Relaxed point defects in ZrUC2 (R-3m)

Each is one defect in a periodic cell, named by the atoms that it adds and removes. Nearby atoms may have rearranged, and its site needn't be the most stable one. Unless it was free, the lattice is the bulk crystal's, which may come from another functional.

One C vacancy (C31U16Zr16, net moment 1.3 μB), relaxed in r2SCAN:
63
Lattice="6.8216 -3.9424 -5.6775 0 11.8239 0.0024 13.6432 -23.6478 -0.0047" pbc="T T T"
Zr 6.822 1.965 -5.674
Zr 15.441 -18.673 -5.628
Zr 13.643 -9.936 -5.648
Zr 11.846 -6.849 -5.626
C 18.768 -20.701 -4.277
C 17.079 -17.721 -4.275
C 15.349 -14.784 -4.286
C 18.767 -14.772 -4.319
C 13.643 -11.815 -4.304
C 17.055 -11.83 -4.281
C 11.94 -8.859 -4.291
C 15.347 -8.859 -4.291
C 10.207 -5.897 -4.273
C 13.643 -5.909 -4.289
C 11.938 -2.96 -4.284
C 8.52 -2.948 -4.316
C 6.822 -0.061 -4.252
C 10.231 -0.006 -4.279
C 8.519 2.947 -4.273
C 6.822 5.911 -4.305
U 13.643 -13.796 -2.851
U 13.643 -7.876 -2.859
U 5.162 -4.894 -2.861
U 8.481 -4.894 -2.861
U 6.822 -2.034 -2.871
U 15.357 -22.662 -2.847
U 11.926 -16.742 -2.83
U 15.361 -16.742 -2.83
U 11.93 -10.838 -2.844
U 6.822 -7.873 -2.84
U 10.217 -7.875 -2.828
U 10.23 -1.978 -2.839
U 5.12 0.973 -2.837
U 8.523 0.973 -2.837
U 3.426 3.949 -2.826
U 3.413 9.846 -2.837
C 13.643 -21.671 -1.422
C 11.936 -18.716 -1.401
C 10.231 -15.751 -1.388
C 13.643 -15.774 -1.398
C 11.939 -12.808 -1.412
C 6.822 -9.862 -1.41
C 10.23 -9.849 -1.404
C 5.125 -6.892 -1.397
C 8.519 -6.892 -1.397
C 3.412 -3.927 -1.386
C 1.704 -0.984 -1.41
C 5.122 -1.004 -1.404
C 8.521 -1.004 -1.404
C 3.413 1.975 -1.402
C 1.707 4.932 -1.396
Zr 11.95 -14.775 -0.003
Zr 10.243 -11.817 -0.007
Zr 13.643 -11.825 -0.041
Zr 8.529 -8.874 -0.006
Zr 11.937 -8.872 -0.008
Zr 3.419 -5.902 -0.001
Zr 10.224 -5.902 -0.001
Zr 3.4 0.007 -0.005
Zr 6.822 -0.016 -0.005
Zr 5.114 2.95 -0.004
Zr 1.707 2.952 -0.006
Zr 1.693 8.873 0.002
